Relaxed point defects in CuScY2O6 (P-1)

Each is one defect in a periodic cell, named by the atoms that it adds and removes. Nearby atoms may have rearranged, and its site needn't be the most stable one. Unless it was free, the lattice is the bulk crystal's, which may come from another functional.

One O vacancy (Cu8O47Sc8Y16, net moment 2 μB), relaxed in r2SCAN:
79
Lattice="-5.5637 5.266 -6.6993 5.3147 5.3224 6.882 18.6868 15.9374 7.1092" pbc="T T T"
O -2.97 6.324 -5.012
Sc -2.616 5.112 -3.419
Sc 0.463 10.556 -3.17
O -1.082 6.552 -3.028
O 2.183 11.88 -2.968
Y -1.042 2.812 -1.534
O 0.594 4.446 -1.364
Y -1.203 8.144 -1.434
Y 2.195 8.179 -1.416
O 0.453 9.639 -1.31
O 3.869 9.653 -1.308
Y 5.444 13.393 -1.301
O 7.086 15.013 -1.243
O 0.513 6.945 -0.482
O 3.802 12.276 -0.396
Cu -0.139 5.325 0.073
Cu 3.12 10.619 0.241
Cu 6.551 10.608 0.21
Cu 13.164 21.224 0.469
O 2.664 3.734 0.689
O 5.936 8.965 0.794
O 5.793 14.286 0.886
O 9.2 14.28 0.866
O 2.499 8.965 0.952
O 12.407 19.588 1.187
O 2.574 6.162 1.568
Y 4.246 7.723 1.692
O 5.866 11.492 1.671
O 9.134 16.748 1.734
Y 4.106 13.047 1.834
Y 7.527 13.075 1.819
Y 10.788 18.285 1.918
O 4.271 3.989 3.261
O 4.271 9.252 3.324
O 7.556 9.308 3.338
O 7.454 14.606 3.416
O 10.876 14.585 3.44
Sc 2.657 5.313 3.481
Sc 5.936 10.636 3.61
Sc 9.213 10.635 3.614
O 14.117 20.059 3.593
O 4.302 6.592 3.718
Sc 9.152 15.869 3.717
Sc 12.536 15.9 3.694
O 7.589 11.941 3.845
O 10.944 11.857 3.858
O 10.913 17.185 3.939
O 14.286 17.206 3.943
Y 7.673 8.167 5.328
Y 10.905 13.456 5.434
O 9.302 9.779 5.513
Y 14.19 18.794 5.54
Y 14.294 13.604 5.621
O 12.558 15.068 5.631
O 15.996 15.082 5.66
O 15.879 20.337 5.671
O 6.004 7.015 6.212
O 12.699 12.228 6.324
O 9.243 12.26 6.381
O 12.533 17.547 6.484
O 15.956 17.562 6.508
O 15.731 22.839 6.488
Cu 8.606 10.647 6.971
Cu 12.003 10.625 6.951
Cu 15.302 15.965 7.118
Cu 15.143 21.211 7.136
O 14.618 14.345 7.715
O 17.864 19.658 7.759
O 11.331 11.501 8.436
Y 12.958 13.062 8.645
O 14.585 16.843 8.561
Y 19.648 18.525 8.555
O 17.854 22.092 8.661
O 18.088 16.974 8.762
Y 16.267 18.381 8.75
Y 19.503 23.726 8.849
O 16.132 14.546 10.222
Sc 17.736 15.729 10.324
O 19.551 19.7 10.427
